Relaxed surfaces of ScC6Nb5 (P4/mmm)

Miller indices refer to the conventional cell with roughly a = 3.2 Å, c = 13.5 Å. A slab's termination, or an adsorbate's site, needn't be the most stable one. Unless it was free, the lattice is the bulk crystal's, which may come from another functional.

A (001) slab (6 C, 5 Nb and 1 Sc atoms), relaxed in r2SCAN with the first 4 atoms held:
12
Lattice="3.1822 0 0 0 3.1822 0 0 0 26.139" pbc="T T F"
C 0 0 11.914
Nb 1.591 1.591 11.999
Sc 0 0 14.19
C 1.591 1.591 14.19
C 0 0 7.418
Nb 1.591 1.591 7.575
Nb 0 0 9.705
C 1.591 1.591 9.663
Nb 1.591 1.591 16.375
C 0 0 16.499
Nb 0 0 18.559
C 1.591 1.591 18.707

A (110) slab (30 C, 25 Nb and 5 Sc atoms), relaxed in r2SCAN:
60
Lattice="4.5003 0 0 0 13.4792 0 0 0 23.9007" pbc="T T F"
Sc 0 0 7.341
C 2.25 0 7.308
C 0 2.303 7.443
C 0 6.74 7.431
C 0 11.176 7.443
C 2.25 4.492 7.457
C 2.25 8.988 7.457
Nb 2.25 2.257 7.585
Nb 0 4.491 7.623
Nb 2.25 6.74 7.613
Nb 0 8.988 7.623
Nb 2.25 11.222 7.585
C 0 0 9.65
Sc 2.25 0 9.677
Nb 0 2.156 9.733
C 2.25 2.262 9.661
C 0 4.482 9.695
Nb 2.25 4.523 9.744
Nb 0 6.74 9.743
C 2.25 6.74 9.71
C 0 8.997 9.695
Nb 2.25 8.956 9.744
C 2.25 11.217 9.661
Nb 0 11.324 9.733
Sc 0 0 11.95
C 2.25 0 11.95
Nb 2.25 2.179 11.95
C 0 2.271 11.95
Nb 0 4.492 11.95
C 2.25 4.48 11.95
C 0 6.74 11.95
Nb 2.25 6.74 11.95
Nb 0 8.987 11.95
C 2.25 8.999 11.95
C 0 11.208 11.95
Nb 2.25 11.3 11.95
Sc 2.25 0 14.223
Nb 0 2.156 14.168
C 2.25 2.262 14.24
C 0 4.482 14.206
Nb 2.25 4.523 14.157
Nb 0 6.74 14.158
C 2.25 6.74 14.191
C 0 8.997 14.206
Nb 2.25 8.956 14.157
C 2.25 11.217 14.24
Nb 0 11.324 14.168
C 0 0 14.251
Nb 2.25 2.257 16.315
Nb 0 4.491 16.277
Nb 2.25 6.74 16.287
Nb 0 8.988 16.277
Nb 2.25 11.222 16.315
C 2.25 4.492 16.443
C 2.25 8.988 16.443
C 0 2.303 16.457
C 0 6.74 16.47
C 0 11.176 16.457
Sc 0 0 16.56
C 2.25 0 16.593
